Relaxed structures: Sr3MnSnO7

In Sr3MnSnO7, a fraction x of the Mn atoms was replaced by Ti. Every composition used one cell of 24 atoms with 2 of these sites, and the atoms and the lattice relaxed.

Sr3MnSnO7 (I4mm), spin-polarized, not the ground state, relaxed in r2SCAN:
{"group": "I4mm", "cell": {"a": 3.945, "c": 20.352}, "sites": [["Mn", "2a", 0, 0, 0.4181], ["O", "2a", 0, 0, 0.1202], ["O", "2a", 0, 0, 0.3249], ["O", "2a", 0, 0, 0.5095], ["O", "4b", 0, 0.5, 0.2234], ["O", "4b", 0, 0.5, 0.4161], ["Sn", "2a", 0, 0, 0.2224], ["Sr", "2a", 0, 0, 0.0002], ["Sr", "2a", 0, 0, 0.6309], ["Sr", "2a", 0, 0, 0.8255]]}

Sr3MnSnO7 (I4mm), spin-polarized, not the ground state, relaxed in PBEsol:
{"group": "I4mm", "cell": {"a": 3.937, "c": 20.215}, "sites": [["Mn", "2a", 0, 0, 0.4187], ["O", "2a", 0, 0, 0.1191], ["O", "2a", 0, 0, 0.3253], ["O", "2a", 0, 0, 0.51], ["O", "4b", 0, 0.5, 0.2232], ["O", "4b", 0, 0.5, 0.4162], ["Sn", "2a", 0, 0, 0.2221], ["Sr", "2a", 0, 0, 0.6308], ["Sr", "2a", 0, 0, 0.8261], ["Sr", "2a", 0, 0, 0.9998]]}

Sr6TiMnSn2O14 (Amm2), spin-polarized, unstable to distortion according to a learned potential, relaxed in PBEsol:
{"group": "Amm2", "cell": {"a": 5.588, "b": 5.588, "c": 20.317}, "sites": [["Mn", "2a", 0, 0, 0.5818], ["O", "2a", 0, 0, 0.4897], ["O", "2a", 0, 0, 0.6753], ["O", "2a", 0, 0, 0.8805], ["O", "2b", 0.5, 0, 0.1768], ["O", "2b", 0.5, 0, 0.3808], ["O", "2b", 0.5, 0, 0.9879], ["O", "8f", 0.2461, 0.2461, 0.5833], ["O", "8f", 0.2498, 0.2499, 0.7768], ["Sn", "2a", 0, 0, 0.7782], ["Sn", "2b", 0.5, 0, 0.2788], ["Sr", "2a", 0, 0, 0.1755], ["Sr", "2a", 0, 0, 0.3696], ["Sr", "2a", 0, 0, 0.9991], ["Sr", "2b", 0.5, 0, 0.4992], ["Sr", "2b", 0.5, 0, 0.6753], ["Sr", "2b", 0.5, 0, 0.8681], ["Ti", "2b", 0.5, 0, 0.0815]]}

Sr3TiSnO7 (I4mm), relaxed in r2SCAN:
{"group": "I4mm", "cell": {"a": 3.989, "c": 20.483}, "sites": [["O", "2a", 0, 0, 0.1205], ["O", "2a", 0, 0, 0.3224], ["O", "2a", 0, 0, 0.5118], ["O", "4b", 0, 0.5, 0.223], ["O", "4b", 0, 0.5, 0.4165], ["Sn", "2a", 0, 0, 0.2215], ["Sr", "2a", 0, 0, 0.002], ["Sr", "2a", 0, 0, 0.6322], ["Sr", "2a", 0, 0, 0.823], ["Ti", "2a", 0, 0, 0.4182]]}

Sr3TiSnO7 (I4mm), relaxed in PBEsol:
{"group": "I4mm", "cell": {"a": 3.982, "c": 20.356}, "sites": [["O", "2a", 0, 0, 0.1195], ["O", "2a", 0, 0, 0.3226], ["O", "2a", 0, 0, 0.5124], ["O", "4b", 0, 0.5, 0.2229], ["O", "4b", 0, 0.5, 0.4168], ["Sn", "2a", 0, 0, 0.2211], ["Sr", "2a", 0, 0, 0.0017], ["Sr", "2a", 0, 0, 0.6321], ["Sr", "2a", 0, 0, 0.8233], ["Ti", "2a", 0, 0, 0.4185]]}
